Relaxed structures: Hf10PtSb5

One point defect at a time was put into Hf10PtSb5: Hf vacancy (6-fold site); Hf vacancy (15-fold site); H interstitial. The perfect cell has 32 atoms. Its lattice was held, and the atoms relaxed.

A neutral Hf vacancy (6-fold site) in Hf10PtSb5 (C2), 32-atom cell, relaxed in r2SCAN:
{"group": "C2", "cell": {"a": 12.321, "b": 10.987, "c": 11.154, "beta": 116.91}, "sites": [["Hf", "2a", 0, 0.5016, 0], ["Hf", "4c", 0.0016, 0.4998, 0.7381], ["Hf", "4c", 0.0765, 0.2189, 0.9135], ["Hf", "4c", 0.0782, 0.7807, 0.1655], ["Hf", "4c", 0.0784, 0.7853, 0.6678], ["Hf", "4c", 0.0805, 0.2146, 0.4106], ["Hf", "4c", 0.2165, 0.0771, 0.2323], ["Hf", "4c", 0.2168, 0.9214, 0.4845], ["Hf", "4c", 0.2225, 0.0776, 0.7362], ["Hf", "4c", 0.2231, 0.9239, 0.9877], ["Pt", "4c", 0.0056, 0.0005, 0.7531], ["Sb", "2a", 0, 0.9976, 0], ["Sb", "2b", 0, 0.0017, 0.5], ["Sb", "4c", 0.1571, 0.658, 0.4693], ["Sb", "4c", 0.1591, 0.3393, 0.6884], ["Sb", "4c", 0.1611, 0.3377, 0.2089], ["Sb", "4c", 0.1626, 0.6649, 0.9537]]}

A neutral Hf vacancy (6-fold site) in Hf10PtSb5 (C2), 32-atom cell, relaxed in PBEsol:
{"group": "C2", "cell": {"a": 12.235, "b": 10.924, "c": 11.022, "beta": 116.77}, "sites": [["Hf", "2a", 0, 0.5016, 0], ["Hf", "4c", 0.0016, 0.4998, 0.7385], ["Hf", "4c", 0.0767, 0.219, 0.9131], ["Hf", "4c", 0.0785, 0.7856, 0.6682], ["Hf", "4c", 0.0788, 0.7806, 0.1663], ["Hf", "4c", 0.081, 0.2142, 0.4105], ["Hf", "4c", 0.2162, 0.9209, 0.4839], ["Hf", "4c", 0.2165, 0.0771, 0.2323], ["Hf", "4c", 0.2223, 0.0782, 0.7359], ["Hf", "4c", 0.2234, 0.9239, 0.9881], ["Pt", "4c", 0.005, 0.0004, 0.753], ["Sb", "2a", 0, 0.9974, 0], ["Sb", "2b", 0, 0.0018, 0.5], ["Sb", "4c", 0.1566, 0.6576, 0.4696], ["Sb", "4c", 0.1583, 0.3396, 0.6876], ["Sb", "4c", 0.1613, 0.3377, 0.209], ["Sb", "4c", 0.1624, 0.6651, 0.9536]]}

A neutral Hf vacancy (15-fold site) in Hf10PtSb5 (C2), 32-atom cell, relaxed in r2SCAN:
31
Lattice="5.4937 -5.4936 2.7884 5.4937 5.4936 -2.7884 0 0.0001 11.1537" pbc="T T T"
Hf 4.671 3.067 -1.351
Hf 5.484 0.011 0.014
Hf 8.572 0.837 1.35
Sb 7.317 -1.799 1.37
Hf 2.434 -0.894 1.402
Sb 3.613 1.804 1.398
Hf 6.318 3.128 1.388
Hf 5.498 0.074 2.764
Hf 4.658 3.048 4.146
Sb 3.765 -1.811 4.194
Hf 8.614 -0.833 4.172
Hf 2.395 0.841 4.242
Sb 7.331 1.811 4.167
Sb 5.561 -5.327 5.459
Pt 10.936 -0.039 5.554
Hf 5.486 0.091 5.585
Sb 5.486 5.459 5.566
Hf 2.43 -0.845 6.945
Hf 8.572 0.831 6.949
Hf 4.676 -3.064 7.024
Sb 7.295 -1.788 7
Sb 3.654 1.81 7.009
Hf 6.318 3.034 6.958
Pt 5.515 5.409 8.343
Hf 5.458 0.011 8.383
Sb 7.31 1.789 9.748
Hf 6.298 -3.101 9.761
Sb 3.674 -1.817 9.776
Hf 8.542 -0.847 9.769
Hf 2.385 0.818 9.787
Hf 4.698 -3.134 12.631

A neutral Hf vacancy (15-fold site) in Hf10PtSb5 (C2), 32-atom cell, relaxed in PBEsol:
31
Lattice="5.4619 -5.4617 2.7553 5.4619 5.4617 -2.7553 0 0.0004 11.0221" pbc="T T T"
Hf 4.64 3.055 -1.333
Hf 5.447 0.014 0.016
Hf 8.517 0.83 1.337
Sb 7.273 -1.791 1.351
Hf 2.424 -0.894 1.39
Sb 3.577 1.795 1.386
Hf 6.281 3.112 1.369
Hf 5.461 0.067 2.731
Sb 3.745 -1.812 4.149
Hf 8.569 -0.829 4.116
Sb 7.284 1.8 4.116
Hf 4.625 3.038 4.094
Hf 2.394 0.833 4.195
Sb 5.534 -5.285 5.397
Pt 10.881 -0.025 5.486
Hf 5.451 0.085 5.518
Sb 5.456 5.429 5.497
Hf 4.641 -3.045 6.945
Sb 7.253 -1.782 6.91
Hf 2.416 -0.841 6.86
Hf 8.521 0.828 6.867
Sb 3.635 1.802 6.926
Hf 6.283 3.019 6.875
Pt 5.488 5.384 8.245
Hf 5.428 0.004 8.283
Hf 6.266 -3.081 9.643
Sb 7.265 1.778 9.631
Sb 3.653 -1.81 9.664
Hf 8.499 -0.842 9.652
Hf 2.376 0.814 9.669
Hf 4.668 -3.121 12.487

A neutral H interstitial in Hf10PtSb5 (C2), 32-atom cell, relaxed in r2SCAN:
33
Lattice="5.4937 -5.4936 2.7884 5.4937 5.4936 -2.7884 0 0.0001 11.1537" pbc="T T T"
Pt 5.493 5.49 -2.787
Hf 4.673 3.072 -1.41
Sb 3.686 1.806 1.337
Sb 7.31 -1.819 1.395
Hf 2.417 -0.825 1.403
Hf 8.562 0.821 1.383
Hf 6.319 3.078 1.409
Hf 5.503 -0.009 2.782
Sb 10.968 -0.01 2.781
Hf 6.324 -3.088 4.183
Sb 3.684 -1.826 4.183
Hf 8.567 -0.833 4.198
Hf 2.369 0.814 4.189
H 4.388 1.105 4.183
Sb 7.321 1.812 4.184
Hf 4.682 3.122 4.178
Hf 5.505 -0.007 5.584
Hf 4.676 -3.071 6.974
Sb 7.314 -1.817 6.972
Hf 2.413 -0.824 6.957
Hf 8.568 0.825 6.96
Sb 3.686 1.808 7.025
Hf 6.317 3.08 6.962
Pt 5.488 -5.488 8.364
Hf 5.504 -0.014 8.366
Hf 6.326 -3.073 9.743
Sb 3.685 -1.812 9.764
Hf 8.577 -0.83 9.763
Hf 2.419 0.821 9.772
Sb 7.307 1.808 9.754
Sb 5.498 -5.471 11.161
Hf 5.511 -0.014 11.152
Hf 4.668 -3.07 12.565

A neutral H interstitial in Hf10PtSb5 (C2), 32-atom cell, relaxed in PBEsol:
33
Lattice="5.4619 -5.4617 2.7553 5.4619 5.4617 -2.7553 0 0.0004 11.0221" pbc="T T T"
Pt 5.461 5.46 -2.755
Hf 4.643 3.055 -1.392
Sb 3.664 1.795 1.332
Sb 7.27 -1.81 1.375
Hf 2.4 -0.823 1.383
Hf 8.513 0.819 1.367
Hf 6.286 3.061 1.393
Hf 5.475 -0.012 2.748
Sb 10.904 -0.009 2.75
Hf 6.29 -3.07 4.132
Sb 3.662 -1.814 4.134
Hf 8.517 -0.832 4.149
Hf 2.356 0.814 4.14
H 4.37 1.091 4.133
Sb 7.277 1.801 4.134
Hf 4.651 3.104 4.128
Hf 5.475 -0.009 5.52
Hf 4.645 -3.053 6.893
Sb 7.271 -1.805 6.892
Hf 2.399 -0.823 6.876
Hf 8.518 0.824 6.876
Sb 3.664 1.799 6.933
Hf 6.283 3.065 6.884
Pt 5.457 -5.456 8.266
Hf 5.47 -0.011 8.269
Hf 6.293 -3.055 9.628
Sb 3.662 -1.802 9.648
Hf 8.529 -0.827 9.648
Sb 7.266 1.799 9.639
Hf 2.404 0.82 9.657
Sb 5.466 -5.439 11.027
Hf 5.477 -0.011 11.019
Hf 4.638 -3.052 12.416
